Relaxed structures: amorphous Fe81B10C9

A learned potential made each cell by melting and quenching, and DFT then relaxed it at 0 K.

A cell of the glass, with its volume free (10 B, 9 C and 81 Fe atoms), relaxed in r2SCAN:
100
Lattice="10.1977 0 0 0 10.1977 0 0 0 10.1977" pbc="T T T"
Fe 4.509 1.241 0.015
Fe 1.187 4.576 0.021
Fe 4.72 6.324 0.011
Fe 3.766 4.003 0.152
Fe 2.251 2.138 0.306
Fe 2.845 9.864 0.517
Fe 9.993 2.688 0.631
Fe 0.86 8.582 0.658
Fe 5.267 9.061 0.695
Fe 6.834 1.217 0.78
Fe 6.296 4.578 0.923
Fe 7.03 7.164 0.889
Fe 8.855 5.018 1.048
B 2.772 5.512 1.264
Fe 9.259 0.212 1.538
Fe 0.847 6.174 1.723
Fe 3.249 7.591 1.69
Fe 9.183 7.75 1.792
B 3.259 1.304 1.882
Fe 4.859 2.776 1.936
Fe 2.446 3.596 2.225
Fe 7.177 9.391 2.181
Fe 1.136 1.165 2.291
Fe 7.713 3.229 2.42
Fe 4.517 5.491 2.351
Fe 4.989 0.389 2.628
B 0.43 9.333 2.584
C 6.846 1.086 2.774
Fe 0.134 3.866 2.827
Fe 6.777 5.879 2.93
C 7.507 7.648 2.947
C 5.873 4.106 3.031
Fe 2.786 9.591 2.992
Fe 5.217 8.045 3.24
Fe 2.483 5.738 3.556
Fe 8.993 5.953 3.647
Fe 0.973 7.655 3.577
Fe 8.733 1.284 3.661
Fe 8.897 8.859 3.827
Fe 3.218 1.746 3.937
Fe 6.11 2.356 4.075
Fe 4.176 3.9 4.23
B 2.08 3.785 4.285
C 4.447 9.768 4.37
Fe 0.839 10.023 4.506
Fe 0.711 2.184 4.582
Fe 6.654 10.072 4.564
Fe 8.703 3.544 4.676
Fe 3.203 7.945 4.798
Fe 6.73 4.687 4.948
Fe 4.877 6.181 5.012
Fe 7.203 7.451 5.007
Fe 0.552 4.972 5.169
C 1.493 6.776 5.289
Fe 9.705 7.494 5.598
Fe 2.994 0.193 5.75
Fe 9.048 10.078 5.937
Fe 5.048 1.221 6.032
Fe 7.482 1.847 5.989
Fe 2.753 5.368 5.969
Fe 5.198 8.68 6.047
Fe 2.447 2.904 6.165
Fe 1.414 8.507 6.309
Fe 4.99 3.673 6.433
Fe 8.654 5.531 6.407
Fe 9.916 2.971 6.606
C 3.289 8.823 6.841
Fe 6.173 6.19 7.019
Fe 1.025 0.777 7.109
C 4.395 5.406 7.105
B 1.16 4.359 7.19
Fe 7.488 3.778 7.336
Fe 6.94 9.921 7.293
Fe 7.983 7.71 7.383
Fe 0.861 6.407 7.535
Fe 3.842 7.189 7.67
Fe 9.866 8.976 8.011
Fe 8.868 1.444 8.102
Fe 3.713 2.259 8.12
Fe 2.965 4.691 8.227
Fe 4.364 9.938 8.229
Fe 6.189 1.861 8.275
Fe 1.236 2.713 8.512
Fe 2.18 8.981 8.521
Fe 9.579 4.423 8.619
Fe 5.482 4.359 8.665
Fe 5.958 8.058 8.799
B 2.474 0.813 8.92
C 0.817 7.779 9.031
Fe 7.435 5.647 9.086
B 6.103 0.002 9.332
C 7.805 7.54 9.304
Fe 0.484 0.528 9.682
Fe 2.268 6.696 9.714
Fe 9.575 6.773 9.706
B 3.821 8.186 9.668
Fe 7.751 3.173 9.768
Fe 8.023 9.451 9.766
B 8.688 1.261 10.111
B 5.658 2.895 10.128

A cell of the glass, with its volume free (10 B, 9 C and 81 Fe atoms), relaxed in r2SCAN:
100
Lattice="10.2344 0 0 0 10.2344 0 0 0 10.2344" pbc="T T T"
Fe 8.183 8.988 0.077
B 0.108 10.18 0.053
Fe 8.824 1.337 0.23
Fe 6.46 1.953 0.187
Fe 2.133 3.271 0.188
B 4.433 5.962 0.205
Fe 5.344 8.238 0.21
Fe 1.192 6.288 0.628
Fe 8.314 3.718 0.721
B 7.249 7.246 0.722
B 0.176 2.877 0.842
Fe 3.512 9.838 1.191
Fe 1.315 1.143 1.269
Fe 4.15 2.187 1.306
Fe 6.091 0.076 1.488
Fe 5.982 4.027 1.541
Fe 1.38 8.786 1.481
Fe 3.268 4.832 1.596
Fe 3.326 7.296 1.562
Fe 9.602 7.412 1.84
Fe 9.488 9.958 1.903
Fe 10.173 4.742 2.044
Fe 5.581 6.465 1.961
Fe 7.805 5.7 2.09
Fe 7.24 8.37 2.422
Fe 9.525 2.167 2.518
Fe 1.899 3.051 2.735
Fe 6.395 2.049 2.934
Fe 4.851 8.718 2.936
Fe 1.478 6.548 3.131
Fe 4.246 3.572 3.347
C 8.849 8.604 3.277
Fe 3.688 1.069 3.395
Fe 8.132 3.685 3.551
Fe 3.999 6.254 3.697
Fe 2.648 8.723 3.679
Fe 8.366 0.408 3.778
Fe 0.339 8.885 3.84
Fe 0.882 1.083 3.96
Fe 9.007 6.418 4.053
Fe 6.24 4.879 4.293
Fe 6.239 7.39 4.412
Fe 6.065 10.18 4.41
Fe 0.338 3.648 4.461
C 0.52 5.632 4.586
C 4.042 9.875 4.611
B 9.193 2.016 4.754
C 8.077 5.036 5.047
C 4.26 4.25 5.099
Fe 2.331 5.024 5.141
B 2.761 7.107 5.084
Fe 8.267 8.602 5.115
Fe 2.694 2.606 5.268
Fe 5.6 2.679 5.309
Fe 0.773 7.35 5.597
Fe 4.303 8.316 5.587
Fe 2.323 0.128 5.728
Fe 8.418 3.461 6.038
Fe 4.706 5.936 5.984
Fe 10.068 9.959 5.969
Fe 7.673 0.985 6.083
Fe 4.639 0.661 6.322
Fe 9.931 5.278 6.347
Fe 7.364 6.296 6.345
Fe 0.371 2.071 6.438
Fe 6.521 8.97 6.613
C 6.915 2.67 6.763
C 5.58 7.383 6.961
C 8.329 9.573 6.971
Fe 3.964 3.859 7.059
Fe 2.711 6.513 7.112
Fe 1.518 4.041 7.401
Fe 1.52 8.659 7.428
B 1.182 0.486 7.469
Fe 6.256 4.387 7.516
Fe 9.093 7.813 7.497
B 9.779 3.541 7.673
Fe 2.931 1.679 7.847
Fe 5.682 2.031 8.012
Fe 4.423 8.86 7.994
Fe 9.542 0.041 8.315
Fe 8.353 5.006 8.325
Fe 0.659 6.375 8.324
Fe 8.195 2.454 8.381
Fe 4.79 6.276 8.406
Fe 6.907 7.527 8.646
Fe 6.984 0.029 8.669
C 2.921 3.53 8.654
Fe 0.639 1.916 9.054
Fe 2.74 5.332 9.282
Fe 1.903 10.034 9.308
B 6.799 3.685 9.438
Fe 4.635 0.534 9.501
Fe 2.78 7.788 9.49
Fe 4.638 3.781 9.623
Fe 0.077 4.32 9.563
Fe 0.192 8.248 9.627
Fe 6.487 5.614 10.003
Fe 8.961 6.343 10.103
B 2.876 1.307 10.165

A cell of the glass, with its volume free (10 B, 9 C and 81 Fe atoms), relaxed in r2SCAN:
100
Lattice="10.2247 0 0 0 10.2247 0 0 0 10.2247" pbc="T T T"
Fe 3.889 3.547 0.201
Fe 0.133 1.833 0.341
Fe 6.659 5.093 0.533
B 0.911 6.248 0.524
Fe 9.595 8.135 0.632
C 4.928 8.767 0.65
Fe 2.678 1.567 0.884
Fe 3.012 6.079 0.986
Fe 6.929 9.016 1.088
Fe 1.572 4.052 1.216
Fe 9.299 5.529 1.155
Fe 5.015 0.44 1.331
Fe 6.095 2.752 1.382
B 9.739 3.456 1.432
Fe 5.47 6.955 1.432
Fe 1.268 9.847 1.434
Fe 9.118 0.178 1.541
B 1.387 7.706 1.685
Fe 3.388 8.497 1.735
B 7.097 0.791 1.86
C 8.445 8.685 2.091
Fe 4.779 4.735 2.307
Fe 0.968 1.964 2.664
Fe 8.329 2.283 2.694
Fe 7.515 4.75 2.712
Fe 0.966 6.064 2.738
Fe 3.833 2.567 2.885
C 9.173 6.074 2.969
Fe 7.472 7.234 2.95
Fe 9.843 8.016 3.13
Fe 3.023 0.258 3.197
Fe 9.778 4.227 3.314
Fe 3.474 6.489 3.306
Fe 5.851 1.111 3.399
Fe 5.492 8.781 3.364
Fe 7.858 9.788 3.649
Fe 1.818 8.342 3.75
C 3.67 8.601 3.743
Fe 1.873 3.987 3.796
Fe 6.093 3.415 3.965
Fe 0.247 0.083 4.181
Fe 5.896 5.936 4.447
Fe 2.416 1.783 4.92
Fe 10.128 2.432 4.886
Fe 3.934 4.33 4.918
Fe 8.941 6.243 4.88
B 8.687 8.361 4.933
B 6.335 0.018 5.048
Fe 7.7 1.643 5.084
Fe 1.8 6.049 5.169
Fe 4.302 9.943 5.207
Fe 8.115 4.052 5.323
B 0.162 4.45 5.311
Fe 3.993 7.479 5.394
Fe 6.651 8.167 5.463
Fe 4.977 2.007 5.561
Fe 0.327 8.04 5.649
B 7.234 5.917 6.09
Fe 2.125 9.528 6.21
Fe 1.868 3.722 6.397
Fe 8.483 9.923 6.419
C 9.121 1.636 6.504
Fe 5.886 4.227 6.56
Fe 0.836 1.251 6.749
Fe 0.154 5.701 6.963
Fe 3.721 5.696 6.978
Fe 8.46 7.427 7.021
Fe 6.094 0.341 7.091
Fe 9.788 3.399 7.212
Fe 3.394 1.126 7.265
Fe 7.452 2.348 7.414
Fe 5.855 6.789 7.38
Fe 2.031 7.278 7.428
Fe 4.38 8.753 7.358
C 5.443 2.294 7.463
B 6.851 8.647 7.563
Fe 3.859 3.439 7.851
Fe 7.849 5.024 7.964
Fe 0.257 8.925 7.972
C 2.541 8.973 8.282
Fe 9.341 1.169 8.496
Fe 1.564 0.436 8.908
Fe 1.653 2.86 8.861
Fe 6.122 3.417 9.029
Fe 2.161 5.372 9.024
Fe 9.841 6.723 8.989
Fe 8.327 9.225 8.957
Fe 5.059 1.403 9.23
C 3.151 1.682 9.203
Fe 4.912 5.418 9.191
Fe 5.887 9.28 9.266
Fe 10.156 4.349 9.446
Fe 3.988 7.514 9.378
Fe 7.235 7.107 9.465
C 8.373 5.42 9.749
Fe 3.532 9.849 9.775
Fe 1.654 8.057 9.881
B 10.161 9.935 9.932
Fe 7.317 1.092 10.046
Fe 8.211 3.306 10.224

A cell of the glass, with its volume free (10 B, 9 C and 81 Fe atoms), relaxed in r2SCAN:
100
Lattice="10.2376 0 0 0 10.2376 0 0 0 10.2376" pbc="T T T"
Fe 8.91 1.527 0.194
Fe 1.165 0.72 0.41
Fe 6.894 3.178 0.381
Fe 5.256 8.849 0.413
Fe 5.823 1.024 0.663
Fe 8.962 5.215 0.732
Fe 4.472 3.201 0.807
Fe 2.872 6.302 0.941
Fe 2.166 3.281 1.068
Fe 5.335 6.652 1.176
Fe 7.594 7.377 1.261
Fe 3.1 9.16 1.334
Fe 9.456 9.535 1.435
Fe 0.011 7.176 1.632
B 1.127 8.947 1.744
Fe 6.719 5.07 1.994
B 4.863 10.093 2.066
Fe 0.734 4.888 2.204
Fe 7.592 1.169 2.303
Fe 3.433 1.296 2.292
Fe 8.456 3.465 2.284
Fe 10.181 1.867 2.397
C 3.708 3.187 2.615
B 4.146 7.343 2.594
Fe 6.697 9.188 2.668
Fe 5.811 3.063 2.896
B 8.584 8.158 2.883
Fe 3.747 5.136 2.974
Fe 2.15 7.516 2.957
Fe 1.32 0.035 3.202
Fe 8.847 6.056 3.227
Fe 1.852 2.81 3.503
Fe 6.151 6.895 3.705
Fe 3.957 9.239 3.725
Fe 5.412 0.913 3.8
Fe 9.091 10.167 3.787
Fe 0.125 8.092 3.93
Fe 9.886 3.854 4.166
B 7.196 0.122 4.438
Fe 7.525 4.573 4.451
Fe 1.859 5.125 4.543
Fe 7.85 2.13 4.595
Fe 3.984 3.097 4.616
B 2.09 8.93 4.582
Fe 3.877 7.003 4.7
C 6.039 3.118 4.847
Fe 2.588 0.798 5.006
Fe 8.115 8.231 4.976
Fe 10.2 1.58 5.175
C 3.579 5.063 5.245
Fe 5.419 5.069 5.349
Fe 5.832 9.064 5.313
C 4.401 0.19 5.46
Fe 9.686 6.069 5.642
Fe 1.651 7.219 5.576
C 0.547 4.501 5.781
C 10.061 7.9 5.901
Fe 1.682 2.971 6.046
Fe 0.615 9.654 6.057
Fe 5.992 1.248 6.183
Fe 8.219 0.04 6.344
Fe 3.371 8.898 6.328
Fe 9.137 3.842 6.512
Fe 7.383 6.249 6.45
C 1.545 1.185 6.747
B 8.302 2.009 6.742
Fe 6.738 3.39 6.661
Fe 5.239 7.388 6.868
B 6.992 8.551 6.942
Fe 3.739 3.767 6.963
Fe 3.671 1.249 7.112
Fe 3.253 6.181 7.065
Fe 8.916 7.988 7.363
Fe 1.253 4.894 7.609
C 7.575 4.811 7.759
Fe 1.038 7.634 7.814
Fe 10.145 1.748 7.852
Fe 5.577 4.979 7.91
C 7.667 9.408 8.165
Fe 1.768 10.157 8.244
Fe 9.237 5.677 8.319
Fe 5.507 9.922 8.293
Fe 7.392 1.196 8.466
Fe 2.176 2.488 8.699
Fe 5.179 2.528 8.717
Fe 8.319 3.327 8.717
Fe 3.472 8.557 8.785
Fe 6.683 7.674 8.885
Fe 9.657 9.84 8.866
B 2.493 6.637 9.023
Fe 4.593 6.578 9.244
Fe 3.24 4.576 9.282
Fe 7.14 5.521 9.621
Fe 9.206 7.605 9.712
Fe 3.62 0.719 9.848
Fe 0.847 5.792 9.92
Fe 0.174 3.434 9.988
B 5.308 4.732 10.053
Fe 1.297 8.327 10.075
Fe 7.524 9.642 10.223
